Relaxed point defects in CuInS2 (I-42d)

Each is one defect in a periodic cell, named by the atoms that it adds and removes. Nearby atoms may have rearranged, and its site needn't be the most stable one. Unless it was free, the lattice is the bulk crystal's, which may come from another functional.

One Cu vacancy (Cu15In16S32), relaxed in r2SCAN:
63
Lattice="-11.0444 0 0 0 -11.0444 0 16.5666 16.5666 11.128" pbc="T T T"
In -8.314 -8.311 0.026
In -2.73 -2.734 0.026
Cu -5.522 0 0
S -6.744 -6.905 1.38
S -1.224 -6.907 1.389
S -4.301 -4.139 1.38
S 1.224 -4.137 1.389
S -6.752 -1.384 1.39
S -1.208 -1.37 1.379
S -4.292 1.384 1.39
S 1.208 1.37 1.379
In -2.737 -0.032 2.747
In 2.737 0.032 2.747
In -2.764 -5.522 2.768
In 2.764 -5.522 2.768
Cu -5.522 -2.758 2.776
Cu -0.028 -2.748 2.768
Cu 0.028 2.748 2.768
Cu -5.523 2.758 2.776
S -1.385 -3.989 4.173
S 4.144 -3.987 4.172
S -4.143 -1.535 4.171
S 1.387 -1.537 4.161
S -1.387 1.537 4.161
S 4.143 1.535 4.171
S -4.144 3.987 4.172
S 1.385 3.989 4.173
In 0 0 5.545
Cu 2.762 -2.756 5.558
In 5.522 0 5.561
Cu -2.762 2.756 5.558
Cu 2.766 2.76 5.564
In 0 5.522 5.561
In 5.522 5.522 5.577
Cu 8.278 8.284 5.564
S 9.511 4.137 6.949
S 1.533 6.907 6.949
S 1.535 1.378 6.95
S 7.057 1.379 6.951
S 3.985 4.136 6.962
S 7.059 6.908 6.962
S 3.987 9.665 6.951
S 9.509 9.667 6.95
Cu 2.764 11.043 8.346
Cu 8.281 11.046 8.346
In 5.554 2.785 8.375
In 11.045 2.758 8.354
Cu 8.27 5.493 8.355
Cu 2.775 5.551 8.355
In 5.491 8.259 8.375
In 11.044 8.286 8.354
S 6.891 4.314 9.743
S 12.429 4.298 9.733
S 4.153 6.73 9.743
S 9.66 6.746 9.733
S 6.906 9.815 9.732
S 12.428 9.822 9.741
S 4.138 12.273 9.732
S 9.661 12.267 9.741
In 13.833 8.251 11.095
Cu 5.522 11.044 11.122
Cu 11.044 11.044 11.124
In 8.256 13.837 11.095
